Relaxed structures: amorphous Si66Y34 oxynitride with 39% N

A learned potential made each cell by melting and quenching, and set its density. DFT then relaxed only the atoms.

A cell of the glass (N19O30Si21Y11), relaxed in r2SCAN:
81
Lattice="10.1565 0 0 0 10.1565 0 0 0 10.1565" pbc="T T T"
Si 0.426 1.002 0.049
Si 2.913 9.825 0.225
Si 7.049 4.714 0.283
N 1.231 9.568 0.339
O 6.594 3.139 0.401
N 8.947 0.846 0.583
N 0.816 6.487 0.702
O 1.012 2.32 0.797
Y 3.09 3.132 0.778
Si 5.306 9.371 0.813
Y 4.359 6.577 1.034
N 3.841 9.971 1.621
Y 10.119 4.486 1.674
O 5.808 8.165 1.772
O 7.065 5.268 1.883
O 4.46 4.555 2.018
Si 8.478 1.147 2.245
O 6.91 0.77 2.539
O 2.014 4.24 2.537
O 4.038 2.112 2.644
Y 6.104 2.984 2.617
O 8.572 2.709 2.735
Si 3.516 0.639 3.131
O 3.245 6.525 3.075
O 9.398 0.224 3.214
Si 3.36 4.873 3.269
O 9.17 5.323 3.437
Si 7.561 5.655 3.436
N 2.008 0.309 3.772
O 7.655 7.171 3.984
Y 6.482 9.058 3.958
O 4.49 9.941 4.133
Si 0.463 10.092 4.27
N 6.731 4.534 4.429
Y 2.903 8.263 4.434
O 0.526 8.468 4.458
N 3.864 4.298 4.776
O 5.13 7.465 5.014
Y 9.671 6.659 5.314
Y 8.526 3.094 5.395
O 0.157 4.209 5.537
O 7.374 0.163 5.553
Si 5.4 4.317 5.568
N 9.97 0.702 5.861
O 1.712 6.788 6.062
O 6.093 3.011 6.328
Y 2.023 4.172 6.42
Si 4.941 7.113 6.547
Si 8.577 9.896 6.518
O 8.779 8.291 6.696
N 2.342 1.945 6.971
N 5.005 5.455 6.959
O 1.593 9.461 7.035
Si 1.064 0.845 7.1
N 3.647 8.095 7.099
O 8.734 5.633 7.211
Si 1.961 7.906 7.248
O 5.959 8.092 7.581
O 4.708 0.525 7.74
O 8.546 3.11 7.711
O 8.151 0.243 8.082
Si 3.575 1.768 8.083
Si 4.675 9.057 8.119
Y 6.6 2.123 8.338
Si 9.286 4.465 8.314
N 0.821 4.548 8.491
Y 7.747 6.99 8.479
O 0.396 1.082 8.58
N 4.414 3.149 8.629
Si 4.609 4.889 8.625
N 1.201 7.406 8.624
Si 1.528 5.842 9.354
N 3.211 5.454 9.495
O 3.035 1.134 9.566
N 5.892 5.61 9.572
N 4.116 8.744 9.712
Si 8.109 9.93 9.706
N 8.584 4.963 9.813
O 8.995 8.455 9.789
N 6.461 9.966 9.905
Si 0.52 8.004 10.091

A cell of the glass (N19O30Si21Y11), relaxed in r2SCAN:
81
Lattice="10.1565 0 0 0 10.1565 0 0 0 10.1565" pbc="T T T"
Y 8.992 5.871 0.105
Y 2.745 5.1 0.179
N 9.541 8.369 0.16
O 0.353 0.887 0.748
O 3.494 3.103 0.66
O 4.383 7.399 0.786
Si 1.115 8.353 0.817
N 7.219 7.146 0.886
O 1.091 6.744 1.205
N 6.117 2.392 1.27
Si 6.546 4.033 1.255
O 7.375 9.872 1.341
Si 8.228 8.436 1.377
Si 4.44 2.278 1.655
Si 5.748 6.946 1.722
N 4.294 0.569 1.781
O 8.076 4.409 1.9
N 5.409 5.188 2.005
N 1.781 9.123 2.284
N 0.181 3.007 2.547
N 2.598 4.956 2.607
N 9.166 8.289 2.782
Si 3.066 10.12 2.806
Y 0.12 0.7 2.85
N 5.726 7.973 3.087
O 4.39 2.94 3.2
Si 9.019 3.875 3.197
Si 1.319 4.044 3.248
Si 4.191 4.601 3.204
Y 6.236 0.244 3.271
Y 1.271 7.062 3.421
O 2.268 1.208 3.619
N 10.039 5.117 3.957
O 3.999 9.582 4.178
O 8.414 0.097 4.328
O 8.085 3.08 4.271
O 3.283 7.09 4.335
Si 4.599 7.98 4.292
Si 8.826 8.633 4.38
O 4.604 4.838 4.784
N 1.799 3.676 4.87
Si 1.95 1.989 5.116
O 0.207 8.481 5.055
O 0.449 1.399 5.337
O 7.849 7.824 5.34
O 6.091 1.035 5.451
Si 0.649 4.818 5.52
Y 8.563 1.786 5.947
Y 5.351 3.02 5.931
O 5.093 7.915 5.902
N 1.306 6.268 6.052
N 3.225 1.765 6.203
Y 3.565 6.046 6.49
Si 0.842 7.845 6.47
Y 4.355 9.999 6.59
O 10.116 4.028 6.793
N 2.194 8.81 6.916
Y 7.006 7.38 7.156
O 5.709 5.134 7.314
O 7.282 3.112 7.353
O 9.725 7.846 7.574
Si 3.183 2.221 7.911
O 4.803 1.808 8.131
N 2.568 3.811 8.054
O 8.08 5.701 8.149
Si 0.875 3.976 8.201
Si 6.966 4.5 8.154
Si 1.762 9.64 8.32
N 0.086 0.072 8.369
O 7.619 9.213 8.438
O 3.639 6.547 8.682
Si 9.213 8.959 8.714
N 2.28 1.078 8.785
O 4.755 9.042 8.771
O 0.074 2.755 8.965
O 0.695 5.197 9.246
Si 0.663 1.323 9.423
Si 3.772 7.939 9.507
N 2.183 8.618 9.671
O 6.862 4.396 9.814
Y 5.939 0.496 9.919

A cell of the glass (N19O30Si21Y11), relaxed in r2SCAN:
81
Lattice="10.1565 0 0 0 10.1565 0 0 0 10.1565" pbc="T T T"
Si 5.391 4.904 0.22
Si -0.001 8.883 0.204
N 4.06 8.675 0.36
N 6.814 8.876 0.411
Si 9.897 1.707 0.559
Si 2.656 7.801 0.617
N 9.234 0.086 0.808
Y 3.158 0.606 0.893
Si 5.522 7.853 0.879
O 1.516 9.091 0.883
Si 9.61 5.831 1.021
O 9.64 7.5 0.975
O 3.972 4.828 1.072
Si 5.759 2.124 1.266
O 1.152 1.799 1.431
N 6.346 3.753 1.364
O 8.999 2.821 1.45
Si 7.644 9.824 1.473
O 6.867 1.102 1.853
N 0.784 5.127 1.889
O 8.3 5.394 1.897
O 4.397 2.021 2.144
Si 7.884 3.842 2.151
N 2.692 7.153 2.246
N 5.345 7.53 2.58
O 7.871 9.069 2.924
Si 1.581 6.106 3.027
O 3.636 9.719 3.004
Y 4.716 5.207 3.223
Si 3.833 8.104 3.176
Y 0.568 2.884 3.253
Y 9.909 8.986 3.728
O 9.326 1.193 3.834
N 8.037 3.485 3.868
O 2.455 5.008 3.965
O 0.705 7 4.036
Y 4.483 1.338 4.214
O 2.11 1.746 4.335
O 6.705 5.861 4.353
Y 6.567 8.094 4.456
O 5.017 3.432 4.658
Si 8.15 1.882 4.77
N 3.909 7.552 4.835
N 6.73 0.917 5.101
Si 7.605 4.716 5.078
O 8.685 8.034 5.425
O 0.677 9.778 5.489
Si 1.834 0.752 5.612
O 9.099 5.337 5.645
O 3.29 10.127 5.669
Y 2.493 5.728 6.072
Si 3.868 8.661 6.147
O 8.922 2.281 6.179
Si 5.351 3.602 6.305
Si 9.186 6.833 6.387
N 6.935 4.139 6.497
Si 6.205 0.546 6.724
O 4.112 4.594 6.713
N 5.447 9.074 6.651
N 1.495 1.469 7.013
O 0.594 6.812 6.982
N 5.164 1.998 7.18
O 2.756 7.995 7.209
Y 9.622 0.474 7.389
O 8.213 6.68 7.652
O 7.414 0.149 7.763
O 1.256 4.126 7.788
Y 8.964 4.109 7.824
Si 1.511 2.52 8.237
Si 1.388 7.715 8.192
Y 6.742 8.082 8.476
N 0.246 8.857 8.69
Si 4.548 2.474 8.751
N 10.131 2.169 9.098
O 5.252 3.933 9.07
N 2.907 2.467 9.242
N 2.023 6.842 9.51
O 9.655 5.125 9.731
O 5.254 1.539 9.966
N 5.846 6.461 10.036
Y 1.979 4.665 10.061

A cell of the glass (N19O30Si21Y11), relaxed in r2SCAN:
81
Lattice="10.1565 0 0 0 10.1565 0 0 0 10.1565" pbc="T T T"
N 8.022 1.541 0.21
O 4.895 0.477 0.472
O 8.649 7.868 0.775
Y 1.536 1.847 0.906
Si 0.066 7.45 1.036
N 0.117 5.731 1.074
Y 7.726 5.858 1.143
N 5.681 7.474 1.228
Y 7.198 9.563 1.189
Si 8.232 2.332 1.689
O 7.509 3.805 1.876
N 2.616 10.125 1.884
Si 4.187 0.575 2.047
O 2.323 4.046 2.063
O 9.867 2.223 2.174
N 4.3 2.216 2.45
N 0.666 7.962 2.631
Si 4.981 7.884 2.732
N 7.423 1.437 2.894
O 3.351 7.656 2.925
Si 2.157 8.856 2.887
N 5.213 9.631 3.045
N 8.297 9.065 3.095
Si 3.08 3.126 3.17
Y 1.018 5.477 3.239
Y 6.08 3.045 3.716
Si 9.394 7.982 3.746
N 9.001 6.365 3.817
O 5.861 6.997 3.805
Si 8.219 0.355 3.909
Si 0.198 2.399 3.855
N 1.889 2.325 4.058
N 9.698 3.875 4.173
O 3.959 4.123 4.279
O 1.976 9.448 4.426
N 9.712 0.942 4.537
Si 5.513 10.143 4.734
Si 8.73 5.041 4.832
O 4.913 1.459 5.052
N 7.021 4.761 5.114
O 7.144 0.116 5.18
Si 6.179 6.274 5.227
Si 0.649 9.948 5.246
O 9.833 8.604 5.263
N 1.93 5.479 5.582
Si 3.512 4.978 5.677
O 5.063 9.016 5.764
O 4.678 6.098 5.906
Y 2.906 1.927 6.167
O 9.42 5.223 6.448
O 7.047 6.983 6.406
O 1.205 0.582 6.541
Si 0.908 4.898 6.805
O 3.806 3.926 6.935
O 1.063 3.267 6.964
Y 7.535 8.996 7.154
Y 7.414 4.974 7.648
Y 4.052 8.701 7.58
N 1.895 8.342 7.686
O 7.941 2.827 7.913
O 3.939 0.715 8.02
Y 9.991 1.827 8.045
O 9.445 9.504 8.064
O 6.783 0.464 8.275
N 1.26 5.506 8.48
Si 0.789 9.214 8.683
O 5.925 8.119 8.752
Si 1.969 7.089 8.852
Si 7.132 1.86 8.968
O 5.621 2.59 9.141
Y 3.849 4.471 9.068
O 1.094 0.548 9.339
O 8.712 5.252 9.292
N 3.615 6.779 9.266
Si 4.417 1.454 9.371
O 5.917 5.543 9.464
O 0.343 3.301 9.745
Si 0.118 4.912 9.732
O 3.223 2.486 9.773
Si 5.227 7.062 9.786
N 0.981 8.014 9.929

A cell of the glass (N19O30Si21Y11), relaxed in r2SCAN:
81
Lattice="10.1565 0 0 0 10.1565 0 0 0 10.1565" pbc="T T T"
Y 0.096 5.131 0.012
Si 7.036 6.828 0.075
N 9.946 2.755 0.306
Si 2.819 6.913 0.26
N 1.36 7.835 0.456
O 2.329 5.408 0.562
Y 3.652 3.748 0.781
Si 5.078 8.843 0.838
N 6.754 8.375 0.917
N 8.054 0.837 1.243
Si 6.812 4.124 1.225
N 6.202 5.705 1.189
N 4.135 7.445 1.204
Si 9.672 1.56 1.509
O 0.791 0.577 1.552
O 5.747 2.917 1.614
Si 7.92 9.361 1.746
O 4.775 10.146 1.763
O 9.273 8.525 1.862
Si 0.568 7.834 2.007
Si 4.955 6.32 2.237
O 7.985 3.989 2.309
O 2.759 2.742 2.447
O 0.205 6.25 2.389
Y 2.674 0.554 2.493
O 4.071 5.063 2.7
O 1.553 8.483 3.144
O 9.508 2.03 3.16
O 7.431 9.647 3.325
Y 7.221 1.937 3.406
O 5.389 7.15 3.563
Y 9.281 5.022 3.849
Y 3.359 3.69 4.306
O 3.251 1.356 4.582
O 5.593 3.423 4.78
O 7.137 5.661 4.775
Si 7.968 9.273 4.844
Si 6.023 6.89 5.023
O 9.315 8.439 4.973
O 8.151 3.388 5.083
O 0.886 3.837 5.274
Y 1.356 7.978 5.333
Y 9.936 1.887 5.352
O 6.765 8.288 5.424
Si 6.799 4.183 5.539
N 7.939 0.633 5.602
O 9.799 5.993 5.843
Si 2.956 0.46 5.896
O 3.542 9.099 5.878
N 1.256 0.254 5.98
N 2.416 5.924 6.049
Si 0.938 5.12 6.395
N 5.193 6.54 6.4
O 3.605 1.224 7.215
N 6.753 4.494 7.234
Si 7.867 0.56 7.349
Y 5.061 8.577 7.483
Si 0.644 10.018 7.531
Y 8.619 7.197 7.551
Si 5.434 5.546 7.749
N 0.394 8.332 7.717
Si 2.735 5.754 7.807
O 7.412 9.203 7.788
N 9.52 0.935 7.892
N 6.919 1.739 8.092
O 9.102 3.466 8.068
N 1.095 5.168 8.102
O 1.506 2.402 8.345
Si 7.464 3.318 8.261
N 4.066 4.842 8.397
Si 2.751 1.353 8.622
N 2.938 7.318 8.703
Si 10.077 2.327 8.838
O 6.085 6.781 8.798
N 1.886 10.053 8.765
Si 1.569 8.383 8.983
O 4.92 9.459 9.488
N 8.545 6.446 9.659
O 3.738 1.842 9.802
O 7.074 3.677 9.821
Y 6.023 1.269 10.11

A cell of the glass (N19O30Si21Y11), relaxed in r2SCAN:
81
Lattice="10.1565 0 0 0 10.1565 0 0 0 10.1565" pbc="T T T"
O 2.844 9.8 0.324
O 9.932 8.084 0.407
N 4.003 7.219 0.613
O 0.621 3.397 0.694
O 5.806 9.249 0.65
Si 9.12 3.6 0.829
N 8.681 5.18 0.817
O 6.827 6.969 0.963
N 6.241 1.95 1.066
Y 3.981 5.039 1.284
Si 5.431 7.793 1.311
O 0.513 0.849 1.454
Si 2.121 0.292 1.64
Si 6.381 0.302 1.569
N 8.065 10.091 1.571
Si 7.596 5.789 1.906
N 6.265 4.706 2.09
Si 9.163 1.033 2.245
N 8.625 2.706 2.27
Si 6.665 3.07 2.325
N 2.932 1.616 2.415
Y 9.896 8.411 2.593
O 1.93 9.165 2.671
O 5.286 0.162 2.822
O 5.29 7.66 2.955
Y 1.302 2.962 3.239
N 8.299 6.492 3.294
Si 4.352 1.43 3.407
O 2.684 4.713 3.394
N 5.568 2.614 3.574
O 9.621 0.391 3.666
Y 3.642 8.858 4.08
O 0.356 7.305 4.499
Si 9.314 6.242 4.657
Y 6.247 6.634 4.692
O 7.321 4.028 4.777
N 3.89 0.846 4.917
Si 3.177 5.364 4.9
O 3.046 6.998 4.886
Si 5.742 3.543 4.991
N 4.812 4.94 5.13
N 9.801 4.7 5.404
N 1.308 2.38 5.474
O 7.403 0.281 5.776
O 8.236 6.919 5.768
Y 9.456 0.555 5.889
Si 2.576 1.231 5.996
O 1.884 9.855 6.013
Si 8.33 4.063 6.067
O 5.32 8.159 6.104
N 2.346 4.94 6.332
O 5.672 2.755 6.385
Si 1.038 3.897 6.356
Y 1.484 7.747 6.605
Y 5.632 0.553 6.747
O 8.767 2.632 6.749
O 9.567 8.804 6.924
O 7.539 4.858 7.161
O 3.322 1.836 7.3
Si 8.587 7.556 7.263
Y 4.242 4 7.631
Si 5.489 7.701 7.701
N 0.627 3.609 8.111
O 5.185 6.152 8.054
N 7.16 7.969 8.125
N 9.565 6.616 8.249
O 9.718 0.903 8.299
Si 9.463 2.488 8.28
O 4.436 8.729 8.48
O 6.703 0.988 8.752
N 1.901 7.855 8.794
Y 7.342 5.602 9.092
O 5.848 3.672 9.217
Si 0.52 7.096 9.443
Y 8.421 9.584 9.374
Si 6.722 2.364 9.607
N 8.411 2.888 9.57
Si 1.377 4.211 9.576
O 2.993 4.051 9.684
Si 3.251 8.377 9.65
O 1.145 5.725 10.116
